Relaxed structures from a DFT study of O2 adsorbed on θ-TaN(0001), with a full layer of NH in the places of the next N

They can include metastable forms and reference structures, such as a clean host or a free molecule. Learned potentials proposed many of the starting structures, and made any amorphous part.

A slab (H12N48O2Ta48, net moment 1.7 μB), relaxed in r2SCAN+rVV10 with the first 36 atoms held:
110
Lattice="10.1499 0 0 -5.0749 8.79 0 0 0 28" pbc="T T F"
Ta 0 0 5
Ta 5.075 0 5
Ta 2.537 1.465 5
Ta 7.612 1.465 5
Ta 0 2.93 5
Ta 5.075 2.93 5
Ta -2.537 4.395 5
Ta 2.537 4.395 5
Ta 0 5.86 5
Ta 5.075 5.86 5
Ta -2.537 7.325 5
Ta 2.537 7.325 5
N 3.383 0 6.44
N 8.458 0 6.44
N 0.846 1.465 6.44
N 5.921 1.465 6.44
N -1.692 2.93 6.44
N 3.383 2.93 6.44
N 0.846 4.395 6.44
N 5.921 4.395 6.44
N -1.692 5.86 6.44
N 3.383 5.86 6.44
N -4.229 7.325 6.44
N 0.846 7.325 6.44
Ta 0 0 7.88
Ta 5.075 0 7.88
Ta 2.537 1.465 7.88
Ta 7.612 1.465 7.88
Ta 0 2.93 7.88
Ta 5.075 2.93 7.88
Ta -2.537 4.395 7.88
Ta 2.537 4.395 7.88
Ta 0 5.86 7.88
Ta 5.075 5.86 7.88
Ta -2.537 7.325 7.88
Ta 2.537 7.325 7.88
N 3.384 -0.001 9.314
N 8.458 0 9.315
N 0.845 1.464 9.314
N 5.921 1.465 9.315
N -1.692 2.929 9.314
N 3.383 2.929 9.314
N 0.845 4.395 9.315
N 5.921 4.394 9.313
N -1.692 5.86 9.314
N 3.382 5.86 9.314
N 0.846 7.325 9.314
N 5.92 7.324 9.314
Ta 5.075 0 10.77
Ta 2.536 1.462 10.77
Ta 7.612 1.464 10.77
Ta 0 2.929 10.77
Ta 5.073 2.93 10.77
Ta 2.538 4.393 10.769
Ta 7.611 4.394 10.769
Ta -0.001 5.859 10.767
Ta 5.073 5.857 10.77
Ta -2.54 7.325 10.769
Ta 2.538 7.325 10.77
Ta -5.074 8.789 10.77
N 3.383 -0.001 12.176
N 0.847 1.465 12.177
N 5.92 1.46 12.175
N -1.689 2.934 12.178
N 3.382 2.928 12.174
N 0.842 4.392 12.171
N 5.92 4.396 12.176
N -1.693 5.855 12.171
N 3.383 5.86 12.176
N 0.848 7.329 12.176
N 5.92 7.323 12.174
N 3.38 8.788 12.175
Ta 5.082 0.017 13.641
Ta 2.537 1.459 13.641
Ta 7.609 1.458 13.639
Ta 0.01 2.941 13.641
Ta 5.058 2.928 13.638
Ta -2.534 4.409 13.64
Ta 2.546 4.375 13.637
Ta -0.008 5.848 13.63
Ta 5.07 5.856 13.64
Ta -2.559 7.322 13.637
Ta 2.549 7.34 13.639
Ta 5.082 8.775 13.638
N 8.463 0.015 14.868
N 0.833 1.463 14.87
N 5.931 1.476 14.868
N 3.381 2.923 14.871
N 8.456 2.927 14.867
N 0.854 4.411 14.858
N 5.925 4.383 14.87
N -1.682 5.874 14.857
N 3.362 5.858 14.868
N 0.841 7.313 14.86
N 5.916 7.32 14.871
N -1.684 8.771 14.869
H 8.452 0.025 15.879
H 0.814 1.476 15.882
H 5.947 1.473 15.88
H -1.693 2.933 15.879
H 3.383 2.956 15.882
H 5.948 4.374 15.882
H 0.834 4.493 15.87
H -1.611 5.89 15.87
H 3.321 5.857 15.88
H -4.206 7.337 15.882
H 0.826 7.266 15.871
H -1.666 8.733 15.88
O 0.461 5.608 17.728
O -0.706 6.027 17.782

A slab (H12N48O2Ta48, net moment 1.7 μB), relaxed in r2SCAN+rVV10 with the first 36 atoms held:
110
Lattice="10.1499 0 0 -5.0749 8.79 0 0 0 28" pbc="T T F"
Ta 0 0 5
Ta 5.075 0 5
Ta 2.537 1.465 5
Ta 7.612 1.465 5
Ta 0 2.93 5
Ta 5.075 2.93 5
Ta -2.537 4.395 5
Ta 2.537 4.395 5
Ta 0 5.86 5
Ta 5.075 5.86 5
Ta -2.537 7.325 5
Ta 2.537 7.325 5
N 3.383 0 6.44
N 8.458 0 6.44
N 0.846 1.465 6.44
N 5.921 1.465 6.44
N -1.692 2.93 6.44
N 3.383 2.93 6.44
N 0.846 4.395 6.44
N 5.921 4.395 6.44
N -1.692 5.86 6.44
N 3.383 5.86 6.44
N -4.229 7.325 6.44
N 0.846 7.325 6.44
Ta 0 0 7.88
Ta 5.075 0 7.88
Ta 2.537 1.465 7.88
Ta 7.612 1.465 7.88
Ta 0 2.93 7.88
Ta 5.075 2.93 7.88
Ta -2.537 4.395 7.88
Ta 2.537 4.395 7.88
Ta 0 5.86 7.88
Ta 5.075 5.86 7.88
Ta -2.537 7.325 7.88
Ta 2.537 7.325 7.88
N 3.384 -0.001 9.314
N 8.458 0 9.315
N 0.845 1.464 9.314
N 5.921 1.465 9.315
N -1.692 2.93 9.314
N 3.383 2.929 9.314
N 0.845 4.395 9.314
N 5.921 4.394 9.314
N -1.692 5.86 9.315
N 3.382 5.86 9.314
N 0.846 7.325 9.314
N 5.92 7.324 9.314
Ta 5.075 0 10.77
Ta 2.536 1.462 10.77
Ta 7.612 1.464 10.77
Ta 0 2.929 10.769
Ta 5.073 2.93 10.77
Ta 2.538 4.393 10.769
Ta 7.611 4.395 10.77
Ta -0.001 5.859 10.767
Ta 5.073 5.857 10.77
Ta -2.54 7.325 10.769
Ta 2.538 7.325 10.77
Ta -5.074 8.789 10.77
N 3.383 -0.001 12.176
N 0.847 1.465 12.176
N 5.92 1.461 12.175
N -1.689 2.935 12.178
N 3.382 2.928 12.174
N 0.842 4.392 12.171
N 5.92 4.396 12.176
N -1.692 5.855 12.171
N 3.383 5.86 12.176
N 0.848 7.329 12.176
N 5.919 7.323 12.174
N 3.38 8.787 12.175
Ta 5.082 0.018 13.639
Ta 2.536 1.459 13.641
Ta 7.608 1.459 13.639
Ta 0.01 2.94 13.64
Ta 5.059 2.928 13.638
Ta -2.534 4.409 13.641
Ta 2.545 4.375 13.637
Ta -0.007 5.848 13.63
Ta 5.07 5.856 13.641
Ta -2.559 7.322 13.637
Ta 2.549 7.34 13.64
Ta 5.082 8.775 13.638
N 8.463 0.015 14.868
N 0.833 1.463 14.87
N 5.931 1.476 14.868
N 3.381 2.923 14.871
N 8.457 2.927 14.867
N 0.853 4.411 14.857
N 5.925 4.383 14.87
N -1.682 5.875 14.858
N 3.363 5.858 14.869
N 0.839 7.315 14.859
N 5.916 7.32 14.871
N -1.683 8.771 14.868
H 8.453 0.027 15.88
H 0.814 1.478 15.882
H 5.946 1.472 15.879
H -1.689 2.931 15.88
H 3.382 2.957 15.882
H 5.946 4.373 15.882
H 0.831 4.483 15.87
H -1.601 5.898 15.87
H 3.32 5.855 15.88
H -4.206 7.338 15.882
H 0.808 7.277 15.871
H -1.663 8.734 15.88
O -0.482 6.136 17.734
O 0.499 5.378 17.776

A slab (H12N48O2Ta48, net moment 2.1 μB), relaxed in r2SCAN+rVV10 with the first 36 atoms held:
110
Lattice="10.1499 0 0 -5.0749 8.79 0 0 0 28" pbc="T T F"
Ta 0 0 5
Ta 5.075 0 5
Ta 2.537 1.465 5
Ta 7.612 1.465 5
Ta 0 2.93 5
Ta 5.075 2.93 5
Ta -2.537 4.395 5
Ta 2.537 4.395 5
Ta 0 5.86 5
Ta 5.075 5.86 5
Ta -2.537 7.325 5
Ta 2.537 7.325 5
N 3.383 0 6.44
N 8.458 0 6.44
N 0.846 1.465 6.44
N 5.921 1.465 6.44
N -1.692 2.93 6.44
N 3.383 2.93 6.44
N 0.846 4.395 6.44
N 5.921 4.395 6.44
N -1.692 5.86 6.44
N 3.383 5.86 6.44
N -4.229 7.325 6.44
N 0.846 7.325 6.44
Ta 0 0 7.88
Ta 5.075 0 7.88
Ta 2.537 1.465 7.88
Ta 7.612 1.465 7.88
Ta 0 2.93 7.88
Ta 5.075 2.93 7.88
Ta -2.537 4.395 7.88
Ta 2.537 4.395 7.88
Ta 0 5.86 7.88
Ta 5.075 5.86 7.88
Ta -2.537 7.325 7.88
Ta 2.537 7.325 7.88
N 3.384 0 9.315
N 8.458 0 9.314
N 0.846 1.464 9.314
N 5.921 1.465 9.314
N -1.692 2.93 9.315
N 3.383 2.929 9.313
N 0.845 4.395 9.314
N 5.921 4.395 9.314
N -1.692 5.86 9.314
N 3.382 5.859 9.314
N -4.229 7.324 9.314
N 0.845 7.325 9.315
Ta 5.075 -0.001 10.77
Ta 2.536 1.465 10.77
Ta 7.613 1.464 10.77
Ta 0.001 2.928 10.769
Ta 5.074 2.929 10.769
Ta 2.535 4.392 10.77
Ta 7.612 4.394 10.767
Ta 0 5.86 10.77
Ta 5.073 5.86 10.769
Ta -2.538 7.325 10.77
Ta 2.538 7.324 10.77
Ta 5.073 8.787 10.77
N 8.459 0 12.176
N 0.845 1.463 12.174
N 5.924 1.47 12.178
N 3.382 2.931 12.176
N 8.454 2.927 12.171
N 0.845 4.394 12.176
N 5.92 4.39 12.171
N -1.69 5.864 12.176
N 3.382 5.858 12.174
N -4.229 7.324 12.176
N 0.843 7.323 12.175
N -1.692 8.786 12.175
Ta 2.521 1.463 13.638
Ta 7.623 1.475 13.641
Ta 0.008 2.91 13.637
Ta 5.079 2.944 13.639
Ta 2.533 4.39 13.64
Ta 7.604 4.383 13.63
Ta 0.011 5.875 13.639
Ta 5.054 5.857 13.637
Ta -2.53 7.342 13.641
Ta 2.544 7.311 13.638
Ta -0.003 8.783 13.639
Ta 5.074 8.784 13.64
N 3.394 0.012 14.868
N 0.844 1.459 14.871
N 5.918 1.463 14.866
N -1.683 2.946 14.859
N 3.388 2.918 14.869
N 0.825 4.394 14.868
N 5.931 4.409 14.856
N -1.697 5.849 14.859
N 3.378 5.855 14.871
N 0.851 7.339 14.868
N 5.929 7.307 14.868
N 3.372 8.788 14.87
H 3.409 0.009 15.88
H 8.43 0.011 15.882
H 0.843 1.492 15.882
H 5.919 1.472 15.879
H 3.409 2.909 15.881
H -1.701 3.028 15.87
H 0.786 4.393 15.879
H 6.004 4.421 15.87
H -1.712 5.802 15.871
H 3.405 5.872 15.882
H 0.838 7.347 15.879
H 5.945 7.268 15.88
O -2.05 4.177 17.719
O 6.907 4.513 17.791

A slab (H12N48O2Ta48, net moment 2 μB), relaxed in r2SCAN+rVV10 with the first 36 atoms held:
110
Lattice="10.1499 0 0 -5.0749 8.79 0 0 0 28" pbc="T T F"
Ta 0 0 5
Ta 5.075 0 5
Ta 2.537 1.465 5
Ta 7.612 1.465 5
Ta 0 2.93 5
Ta 5.075 2.93 5
Ta -2.537 4.395 5
Ta 2.537 4.395 5
Ta 0 5.86 5
Ta 5.075 5.86 5
Ta -2.537 7.325 5
Ta 2.537 7.325 5
N 3.383 0 6.44
N 8.458 0 6.44
N 0.846 1.465 6.44
N 5.921 1.465 6.44
N -1.692 2.93 6.44
N 3.383 2.93 6.44
N 0.846 4.395 6.44
N 5.921 4.395 6.44
N -1.692 5.86 6.44
N 3.383 5.86 6.44
N -4.229 7.325 6.44
N 0.846 7.325 6.44
Ta 0 0 7.88
Ta 5.075 0 7.88
Ta 2.537 1.465 7.88
Ta 7.612 1.465 7.88
Ta 0 2.93 7.88
Ta 5.075 2.93 7.88
Ta -2.537 4.395 7.88
Ta 2.537 4.395 7.88
Ta 0 5.86 7.88
Ta 5.075 5.86 7.88
Ta -2.537 7.325 7.88
Ta 2.537 7.325 7.88
N 3.383 0.001 9.314
N 8.458 -0.001 9.314
N 0.846 1.465 9.315
N 5.92 1.465 9.314
N -1.692 2.929 9.314
N 3.383 2.93 9.314
N 0.846 4.394 9.314
N 5.92 4.395 9.315
N -1.692 5.859 9.313
N 3.383 5.86 9.315
N -4.23 7.325 9.313
N 0.845 7.324 9.314
Ta 10.149 0 10.77
Ta 2.537 1.465 10.769
Ta 7.611 1.462 10.77
Ta -0.002 2.929 10.77
Ta 5.075 2.93 10.77
Ta -2.537 4.393 10.769
Ta 2.537 4.395 10.77
Ta -0.001 5.857 10.77
Ta 5.074 5.859 10.769
Ta -2.537 7.324 10.767
Ta 2.535 7.325 10.77
Ta 0.001 8.788 10.768
N 8.458 0 12.176
N 0.846 1.46 12.174
N 5.921 1.465 12.176
N 3.386 2.934 12.178
N 8.457 2.929 12.174
N 0.845 4.395 12.177
N 5.918 4.393 12.174
N -1.691 5.86 12.173
N 3.383 5.856 12.175
N -4.227 7.329 12.175
N 0.843 7.323 12.174
N -1.695 8.787 12.17
Ta 0.004 0.013 13.64
Ta 2.533 1.456 13.636
Ta 7.609 1.46 13.64
Ta -0.019 2.926 13.639
Ta 5.087 2.945 13.641
Ta 2.542 4.411 13.641
Ta 7.621 4.378 13.637
Ta -0.004 5.854 13.64
Ta 5.068 5.854 13.637
Ta -2.526 7.338 13.632
Ta 2.519 7.323 13.638
Ta 0.007 8.772 13.637
N 3.389 0.015 14.856
N 0.858 1.476 14.866
N 5.904 1.465 14.869
N 3.38 2.923 14.865
N 8.455 2.925 14.872
N 0.852 4.38 14.87
N 5.928 4.414 14.867
N -1.708 5.859 14.864
N 3.392 5.872 14.867
N 0.842 7.32 14.871
N 5.92 7.318 14.859
N 3.388 8.776 14.87
H 3.355 0.008 15.872
H 0.896 1.468 15.877
H 5.871 1.459 15.881
H 3.37 2.898 15.878
H -1.682 2.958 15.882
H 0.86 4.366 15.882
H 5.932 4.447 15.878
H -1.763 5.9 15.875
H 3.422 5.878 15.879
H -4.188 7.295 15.872
H 0.837 7.348 15.882
H 3.41 8.758 15.882
O -2.755 7.099 17.712
O -2.238 8.221 17.816

A slab (H12N48Ta48, net moment 3.8 μB), relaxed in r2SCAN+rVV10 with the first 36 atoms held:
108
Lattice="10.1499 0 0 -5.0749 8.79 0 0 0 28" pbc="T T F"
Ta 0 0 5
Ta 5.075 0 5
Ta 2.537 1.465 5
Ta 7.612 1.465 5
Ta 0 2.93 5
Ta 5.075 2.93 5
Ta -2.537 4.395 5
Ta 2.537 4.395 5
Ta 0 5.86 5
Ta 5.075 5.86 5
Ta -2.537 7.325 5
Ta 2.537 7.325 5
N 3.383 0 6.44
N 8.458 0 6.44
N 0.846 1.465 6.44
N 5.921 1.465 6.44
N -1.692 2.93 6.44
N 3.383 2.93 6.44
N 0.846 4.395 6.44
N 5.921 4.395 6.44
N -1.692 5.86 6.44
N 3.383 5.86 6.44
N -4.229 7.325 6.44
N 0.846 7.325 6.44
Ta 0 0 7.88
Ta 5.075 0 7.88
Ta 2.537 1.465 7.88
Ta 7.612 1.465 7.88
Ta 0 2.93 7.88
Ta 5.075 2.93 7.88
Ta -2.537 4.395 7.88
Ta 2.537 4.395 7.88
Ta 0 5.86 7.88
Ta 5.075 5.86 7.88
Ta -2.537 7.325 7.88
Ta 2.537 7.325 7.88
N 3.383 0 9.315
N 8.458 0 9.313
N 0.845 1.464 9.314
N 5.92 1.465 9.314
N -1.692 2.93 9.315
N 3.383 2.929 9.313
N 0.845 4.395 9.313
N 5.921 4.395 9.315
N -1.692 5.86 9.314
N 3.383 5.859 9.314
N -4.229 7.324 9.313
N 0.845 7.325 9.315
Ta 2.536 1.464 10.769
Ta 7.612 1.464 10.77
Ta 0 2.928 10.769
Ta 5.074 2.93 10.77
Ta 2.536 4.392 10.77
Ta 7.612 4.394 10.77
Ta 0 5.859 10.77
Ta 5.073 5.86 10.769
Ta -2.538 7.325 10.77
Ta 2.538 7.323 10.769
Ta -0.001 8.789 10.77
Ta 5.073 8.787 10.77
N 8.458 0 12.175
N 0.845 1.463 12.174
N 5.922 1.468 12.177
N 3.383 2.93 12.175
N 8.455 2.928 12.175
N 0.846 4.395 12.176
N 5.92 4.392 12.175
N -1.69 5.863 12.178
N 3.382 5.858 12.174
N -4.229 7.324 12.176
N 0.843 7.323 12.174
N -1.692 8.787 12.174
Ta 2.522 1.463 13.637
Ta 7.621 1.474 13.638
Ta 0.006 2.915 13.637
Ta 5.079 2.942 13.638
Ta 2.535 4.391 13.638
Ta 7.608 4.389 13.636
Ta 0.009 5.87 13.639
Ta 5.06 5.858 13.637
Ta -2.534 7.337 13.639
Ta 2.543 7.311 13.637
Ta -0.003 8.783 13.637
Ta 5.072 8.785 13.638
N 3.392 0.01 14.869
N 0.843 1.461 14.872
N 5.918 1.461 14.868
N -1.687 2.942 14.869
N 3.388 2.919 14.87
N 0.833 4.394 14.871
N 5.929 4.405 14.869
N -1.694 5.855 14.868
N 3.381 5.856 14.873
N -4.223 7.314 14.871
N 0.85 7.337 14.869
N 3.372 8.789 14.871
H 3.409 0.015 15.88
H 8.43 0.003 15.883
H 0.855 1.482 15.883
H 5.913 1.453 15.88
H 3.401 2.906 15.882
H -1.692 2.961 15.88
H 0.816 4.398 15.883
H 5.947 4.408 15.88
H -1.699 5.845 15.88
H 3.393 5.875 15.884
H -4.212 7.302 15.883
H 0.844 7.354 15.88

A slab (H12N48O2Ta48, net moment 1.8 μB), relaxed in rev-vdW-DF2 with the first 36 atoms held:
110
Lattice="10.1844 0 0 -5.0922 8.8199 0 0 0 28.0952" pbc="T T F"
Ta 0 0 5.017
Ta 5.092 0 5.017
Ta 2.546 1.47 5.017
Ta 7.638 1.47 5.017
Ta 0 2.94 5.017
Ta 5.092 2.94 5.017
Ta -2.546 4.41 5.017
Ta 2.546 4.41 5.017
Ta 0 5.88 5.017
Ta 5.092 5.88 5.017
Ta -2.546 7.35 5.017
Ta 2.546 7.35 5.017
N 3.394 0 6.462
N 8.487 0 6.462
N 0.849 1.47 6.462
N 5.941 1.47 6.462
N -1.698 2.94 6.462
N 3.395 2.94 6.462
N 0.849 4.41 6.462
N 5.941 4.41 6.462
N -1.698 5.88 6.462
N 3.394 5.88 6.462
N -4.243 7.35 6.462
N 0.849 7.35 6.462
Ta 0 0 7.907
Ta 5.092 0 7.907
Ta 2.546 1.47 7.907
Ta 7.638 1.47 7.907
Ta 0 2.94 7.907
Ta 5.092 2.94 7.907
Ta -2.546 4.41 7.907
Ta 2.546 4.41 7.907
Ta 0 5.88 7.907
Ta 5.092 5.88 7.907
Ta -2.546 7.35 7.907
Ta 2.546 7.35 7.907
N 3.395 0 9.345
N 8.487 -0.001 9.345
N 0.849 1.469 9.345
N 5.941 1.469 9.345
N -1.697 2.939 9.344
N 3.394 2.94 9.345
N 0.848 4.41 9.345
N 5.94 4.41 9.344
N -1.697 5.88 9.344
N 3.394 5.88 9.345
N -4.243 7.35 9.345
N 0.849 7.35 9.345
Ta 2.545 1.469 10.807
Ta 7.638 1.469 10.806
Ta 0 2.938 10.806
Ta 5.091 2.939 10.805
Ta 2.545 4.409 10.807
Ta 7.638 4.409 10.803
Ta 0 5.88 10.806
Ta 5.091 5.879 10.806
Ta -2.546 7.349 10.806
Ta 2.546 7.349 10.807
Ta 0 8.819 10.807
Ta 5.092 8.819 10.807
N 3.395 -0.001 12.216
N 8.487 0.001 12.216
N 0.849 1.47 12.216
N 5.942 1.471 12.215
N -1.698 2.94 12.213
N 3.394 2.94 12.215
N 0.848 4.41 12.215
N 5.94 4.41 12.211
N -1.698 5.879 12.213
N 3.395 5.88 12.215
N -4.243 7.349 12.216
N 0.849 7.35 12.216
Ta 5.093 0 13.684
Ta 2.546 1.468 13.684
Ta 7.639 1.47 13.684
Ta -0.001 2.938 13.681
Ta 5.091 2.94 13.681
Ta 2.544 4.409 13.684
Ta 7.635 4.409 13.672
Ta -0.001 5.88 13.682
Ta 5.091 5.878 13.681
Ta -2.546 7.348 13.684
Ta 2.546 7.349 13.684
Ta -5.091 8.818 13.684
N 3.397 0.002 14.922
N 8.489 0.001 14.922
N 0.85 1.471 14.921
N 5.941 1.473 14.92
N -1.694 2.942 14.912
N 3.394 2.942 14.92
N 0.846 4.411 14.92
N 5.942 4.411 14.907
N -1.695 5.88 14.913
N 3.394 5.881 14.92
N -4.243 7.349 14.92
N 0.85 7.352 14.921
H 8.489 0.015 15.943
H 0.844 1.484 15.942
H 5.949 1.498 15.942
H -1.706 3.008 15.934
H 3.411 2.951 15.942
H 0.833 4.415 15.942
H 5.988 4.412 15.934
H -1.707 5.821 15.934
H 3.411 5.88 15.942
H 0.844 7.348 15.943
H 5.948 7.334 15.942
H -1.695 8.817 15.943
O -2.18 4.384 17.722
O 6.751 4.381 17.847

A slab (H12N48O2Ta48, net moment 1.8 μB), relaxed in vdW-DF2 with the first 36 atoms held:
110
Lattice="10.427 0 0 -5.2135 9.03 0 0 0 28.7644" pbc="T T F"
Ta 0 0 5.137
Ta 5.214 0 5.137
Ta 2.606 1.505 5.137
Ta 7.82 1.505 5.137
Ta 0 3.01 5.137
Ta 5.214 3.01 5.137
Ta -2.606 4.515 5.137
Ta 2.606 4.515 5.137
Ta 0 6.02 5.137
Ta 5.213 6.02 5.137
Ta -2.606 7.525 5.137
Ta 2.606 7.525 5.137
N 3.475 0 6.616
N 8.689 0 6.616
N 0.869 1.505 6.616
N 6.083 1.505 6.616
N -1.738 3.01 6.616
N 3.475 3.01 6.616
N 0.869 4.515 6.616
N 6.083 4.515 6.616
N -1.738 6.02 6.616
N 3.475 6.02 6.616
N -4.345 7.525 6.616
N 0.869 7.525 6.616
Ta 0 0 8.095
Ta 5.214 0 8.095
Ta 2.606 1.505 8.095
Ta 7.82 1.505 8.095
Ta 0 3.01 8.095
Ta 5.214 3.01 8.095
Ta -2.606 4.515 8.095
Ta 2.606 4.515 8.095
Ta 0 6.02 8.095
Ta 5.213 6.02 8.095
Ta -2.606 7.525 8.095
Ta 2.606 7.525 8.095
N 3.475 0 9.567
N 8.689 -0.001 9.566
N 0.869 1.504 9.566
N 6.082 1.504 9.566
N -1.738 3.009 9.566
N 3.475 3.009 9.566
N 0.869 4.514 9.566
N 6.082 4.514 9.565
N -1.738 6.02 9.566
N 3.475 6.02 9.566
N -4.345 7.525 9.566
N 0.869 7.525 9.566
Ta 5.213 -0.001 11.066
Ta 2.606 1.504 11.066
Ta 7.82 1.503 11.065
Ta 0 3.008 11.065
Ta 5.212 3.009 11.064
Ta 2.606 4.514 11.065
Ta 7.82 4.514 11.061
Ta 0 6.02 11.065
Ta 5.212 6.019 11.064
Ta -2.607 7.525 11.065
Ta 2.606 7.524 11.066
Ta 5.213 9.029 11.066
N 8.689 0 12.508
N 0.869 1.504 12.507
N 6.083 1.506 12.506
N 3.475 3.01 12.506
N 8.688 3.01 12.503
N 0.867 4.514 12.506
N 6.082 4.514 12.501
N -1.739 6.019 12.503
N 3.475 6.019 12.506
N -4.344 7.523 12.506
N 0.869 7.525 12.507
N -1.738 9.029 12.508
Ta 5.214 0 14.013
Ta 2.606 1.503 14.013
Ta 7.82 1.504 14.013
Ta -0.001 3.007 14.01
Ta 5.212 3.01 14.01
Ta 2.604 4.514 14.013
Ta 7.816 4.514 14
Ta -0.001 6.021 14.01
Ta 5.212 6.017 14.01
Ta -2.606 7.523 14.013
Ta 2.606 7.524 14.013
Ta -5.213 9.028 14.013
N -1.735 3.013 15.248
N 6.084 4.516 15.243
N -1.736 6.018 15.248
N 3.477 0.001 15.259
N 8.69 0 15.259
N 0.869 1.506 15.259
N 6.083 1.508 15.258
N 3.475 3.011 15.258
N 0.865 4.516 15.258
N 3.475 6.021 15.258
N -4.344 7.523 15.258
N 0.869 7.526 15.259
H 8.69 0.012 16.276
H 0.863 1.516 16.276
H 6.088 1.529 16.275
H 3.49 3.018 16.275
H -1.749 3.076 16.265
H 0.85 4.518 16.274
H 6.13 4.518 16.263
H -1.749 5.96 16.265
H 3.49 6.019 16.275
H 0.863 7.521 16.276
H 6.088 7.506 16.275
H -1.737 9.025 16.276
O -2.209 4.509 18.098
O 6.943 4.531 18.236
